Relaxed point defects in LaVO4 (I41/a)

Each is one defect in a periodic cell, named by the atoms that it adds and removes. Nearby atoms may have rearranged, and its site needn't be the most stable one. Unless it was free, the lattice is the bulk crystal's, which may come from another functional.

One interstitial H atom (HLa10O40V10, charge -1), loosely relaxed in r2SCAN:
61
Lattice="7.7984 2.5995 -5.9755 -2.5995 7.7984 -5.9755 7.7984 2.5995 5.9755" pbc="T T T"
O 5.866 10.361 -9.611
O 7.117 7.732 -8.437
O 8.339 10.313 -8.195
V 7.801 6.473 -7.479
La 5.211 9.096 -7.526
O 9.092 7.159 -6.559
O 6.517 5.833 -6.519
O 3.893 7.149 -6.522
O 6.517 3.246 -5.453
O 3.885 4.543 -5.409
O 9.113 4.576 -5.408
O 1.298 8.405 -5.409
O 6.532 8.446 -5.414
O 3.901 9.728 -5.449
O 9.147 9.688 -5.34
La 10.36 11.744 -4.553
V 7.807 3.885 -4.511
La -0.002 6.492 -4.474
La 5.206 6.487 -4.485
La 10.407 6.493 -4.466
V 2.605 9.092 -4.51
V 2.594 3.936 -4.443
V 7.822 9.047 -4.444
O 12.317 10.374 -3.611
O 3.261 2.643 -3.516
O 1.928 5.246 -3.533
O 7.157 5.158 -3.539
O 8.47 7.732 -3.531
O 3.249 7.817 -3.539
O 7.155 10.345 -3.524
O 4.492 5.199 -2.46
O 5.91 7.78 -2.46
O 11.09 7.851 -2.465
O 0.66 2.564 -2.418
O 5.871 2.643 -2.449
O 9.746 10.415 -2.419
O 9.87 5.268 -2.228
La 2.607 1.288 -1.493
V 5.16 3.911 -1.515
La 7.841 6.422 -1.48
La 2.574 6.549 -1.478
La 12.999 6.489 -1.547
V 5.244 9.068 -1.514
V 10.405 9.107 -1.504
V 10.404 3.89 -1.269
O 8.737 3.29 -0.779
O 12.061 4.511 -0.769
O 3.883 3.206 -0.585
O 9.117 8.417 -0.583
O 6.524 9.772 -0.586
O 6.38 4.613 -0.535
O 4.02 8.366 -0.537
H 10.408 3.872 0.357
O 3.907 5.79 0.534
O 6.513 7.186 0.536
O 9.085 5.878 0.625
La 7.844 3.84 1.424
V 5.207 6.49 1.443
O 4.549 2.621 2.336
O 5.896 5.209 2.37
O 7.136 2.537 3.524

One interstitial H atom (HLa10O40V10, atomic moments summing to 0.9 μB), loosely relaxed in r2SCAN:
61
Lattice="7.7984 2.5995 -5.9755 -2.5995 7.7984 -5.9755 7.7984 2.5995 5.9755" pbc="T T T"
O 5.871 10.615 -9.632
O 8.409 10.332 -8.362
O 7.067 7.666 -8.315
La 5.181 9.102 -7.472
V 7.856 6.441 -7.412
O 3.965 7.115 -6.587
O 9.149 7.2 -6.573
O 6.724 5.586 -6.346
O 6.344 3.13 -5.457
O 9.219 4.673 -5.533
O 9.076 9.781 -5.459
O 3.845 4.593 -5.428
O 1.32 8.386 -5.401
O 6.53 8.372 -5.445
O 3.906 9.725 -5.408
V 7.656 4.169 -4.895
V 2.581 3.9 -4.49
La -0.049 6.481 -4.504
La 5.2 6.505 -4.455
La 10.424 6.486 -4.498
V 2.599 9.084 -4.476
V 7.802 9.093 -4.514
La 10.419 11.686 -4.493
O 3.282 2.619 -3.563
O 1.883 5.192 -3.568
O 7.097 5.325 -3.615
O 8.515 7.84 -3.577
O 7.136 10.38 -3.571
O 12.41 10.447 -3.59
O 3.256 7.807 -3.526
H 8.952 3.536 -3.172
O 0.718 2.614 -2.444
O 5.86 2.568 -2.415
O 9.699 5.027 -2.444
O 4.525 5.186 -2.419
O 11.032 7.741 -2.407
O 5.896 7.836 -2.434
O 9.787 10.352 -2.424
La 7.791 6.456 -1.571
La 2.659 1.285 -1.509
V 5.22 3.889 -1.512
La 2.622 6.493 -1.508
La 12.978 6.467 -1.481
V 5.201 9.11 -1.502
V 10.408 9.056 -1.48
V 10.413 3.834 -1.42
O 3.949 3.226 -0.552
O 6.518 4.54 -0.58
O 11.708 4.557 -0.558
O 3.928 8.396 -0.589
O 9.083 8.433 -0.564
O 9.1 3.175 -0.51
O 6.469 9.8 -0.55
O 9.121 5.799 0.53
O 6.529 7.124 0.544
O 3.915 5.845 0.583
La 7.789 3.897 1.499
V 5.226 6.5 1.491
O 4.524 2.575 2.426
O 5.86 5.208 2.445
O 7.122 2.6 3.54

One interstitial H atom (HLa28O112V28, charge +1), loosely relaxed in r2SCAN:
169
Lattice="0 -5.1989 -11.9511 -2.5995 12.9973 -5.9755 12.9973 -2.5995 5.9755" pbc="T T T"
O -1.969 7.604 -15.618
O 0.67 2.606 -14.379
O -0.66 5.194 -14.382
O 0.647 7.78 -14.394
V -0.009 -1.297 -13.447
V 0.003 3.902 -13.449
La 2.611 6.493 -13.432
O 1.284 -0.645 -12.507
O -1.299 3.243 -12.52
O 3.904 3.233 -12.527
O 1.294 4.568 -12.513
O 6.485 4.569 -12.523
O -1.302 8.395 -12.523
O 1.256 -3.238 -11.382
O 3.896 0.632 -11.386
O 1.291 1.959 -11.383
O 6.492 1.954 -11.397
O -1.295 5.805 -11.357
O 3.908 5.838 -11.385
O 9.115 5.843 -11.415
O 1.286 7.167 -11.393
V -0.042 -3.876 -10.494
V 5.191 -3.886 -10.464
La 2.606 -1.287 -10.459
V 0.001 1.292 -10.452
V 5.195 1.29 -10.462
V 10.418 1.363 -10.464
La 2.596 3.896 -10.46
La 7.694 3.888 -10.462
V 5.2 6.508 -10.457
V 0.006 6.495 -10.447
H 10.491 4.172 -9.883
O 9.783 2.777 -9.608
O 5.833 -5.198 -9.544
O 4.514 -2.605 -9.524
O 0.661 -0.015 -9.53
O 5.864 0.005 -9.526
O 11.065 0.084 -9.515
O -0.658 2.585 -9.515
O 4.552 2.596 -9.534
O 0.682 5.212 -9.514
O 5.854 5.217 -9.507
O -0.667 7.79 -9.527
O 4.539 7.81 -9.541
O 1.863 -2.697 -8.464
O 8.451 -5.18 -8.419
O 7.129 -2.592 -8.417
O 3.253 -0.019 -8.395
O 8.479 0.045 -8.414
O 1.942 2.58 -8.406
O 7.148 2.604 -8.392
O 3.263 5.201 -8.396
O 8.513 5.218 -8.43
O 1.943 7.794 -8.405
O 7.142 7.786 -8.411
O -1.937 10.409 -8.395
V 2.584 -3.927 -7.486
V 7.792 -3.885 -7.484
La 0 -1.284 -7.464
La 5.197 -1.303 -7.468
La 10.403 -1.286 -7.472
V 2.598 1.289 -7.468
V 7.794 1.304 -7.457
La 0.007 3.902 -7.462
La 5.186 3.904 -7.453
V 2.602 6.499 -7.468
V 7.819 6.493 -7.486
La 0.005 9.089 -7.494
La 5.21 9.092 -7.47
La 10.392 3.854 -7.352
O 6.499 -4.556 -6.554
O 3.869 -3.23 -6.571
O 9.089 -3.228 -6.554
O 6.533 5.815 -6.552
O 9.109 7.169 -6.556
O 1.335 11.016 -6.567
O 11.703 -4.573 -6.533
O 1.301 0.633 -6.536
O 6.5 0.627 -6.542
O 3.895 1.957 -6.545
O 9.089 1.961 -6.514
O 1.307 5.843 -6.532
O -1.306 7.178 -6.537
O 3.901 7.162 -6.542
O 9.102 -5.84 -5.413
O 1.313 -1.975 -5.436
O 6.503 -1.969 -5.417
O 11.699 -1.958 -5.411
O 3.893 -0.637 -5.418
O 9.088 -0.639 -5.42
O 1.308 3.231 -5.414
O 6.511 3.23 -5.407
O 3.891 4.565 -5.409
O 9.096 4.576 -5.394
O 1.312 8.444 -5.405
O 6.517 8.422 -5.421
O -1.286 9.778 -5.431
O 3.909 9.755 -5.417
La 5.194 -3.897 -4.495
La 10.364 -3.871 -4.493
V 2.598 -1.301 -4.493
V 7.793 -1.297 -4.486
La -0.006 1.305 -4.478
La 5.196 1.304 -4.483
La 10.403 1.269 -4.455
V 2.594 3.902 -4.478
V 7.8 3.895 -4.469
La -0.004 6.506 -4.483
La 5.22 6.486 -4.487
La 10.397 6.519 -4.477
V 2.629 9.073 -4.484
V 7.799 9.1 -4.488
La 0.159 11.648 -4.516
O 12.3 -5.223 -3.579
O 3.264 -2.598 -3.565
O 8.465 -2.585 -3.552
O 1.928 -0.013 -3.56
O 7.132 0 -3.557
O 3.261 2.605 -3.55
O 1.919 5.192 -3.55
O 3.287 7.777 -3.559
O 8.465 7.809 -3.552
O 8.472 2.605 -3.543
O 7.132 5.184 -3.538
O 1.979 10.365 -3.531
O 5.886 -2.585 -2.453
O 11.063 -2.596 -2.421
O 4.529 -0.006 -2.443
O 9.726 -0.011 -2.417
O 0.665 2.608 -2.42
O 5.865 2.608 -2.423
O 11.069 2.604 -2.419
O -0.672 5.203 -2.421
O 4.527 5.19 -2.427
O 9.737 5.201 -2.427
O 5.876 7.803 -2.432
O 4.54 10.394 -2.434
V 5.219 -1.296 -1.526
V 10.399 -1.302 -1.486
La 2.6 1.294 -1.515
La 7.804 1.316 -1.494
V 5.196 3.902 -1.492
V 10.405 3.906 -1.499
La 2.595 6.49 -1.499
La 7.812 6.505 -1.501
V 5.196 9.094 -1.509
V 10.402 9.11 -1.489
O 9.108 -1.971 -0.555
O 1.305 -0.632 -0.556
O 6.498 -0.627 -0.581
O 11.691 -0.631 -0.559
O 3.9 3.234 -0.563
O 9.108 3.259 -0.559
O 6.491 4.572 -0.563
O 9.104 8.46 -0.552
O 3.895 0.649 0.547
O 11.698 -3.235 0.562
O 9.104 0.65 0.56
O 6.491 1.975 0.569
O 11.695 1.975 0.559
O 9.121 5.884 0.587
La 7.8 -1.291 1.481
V 10.397 1.318 1.489
La 7.806 3.911 1.487
O 9.73 -2.599 2.413
O 11.06 0.026 2.424
O 9.741 2.625 2.414
O 12.334 -2.588 3.56
La 10.375 -1.288 4.446
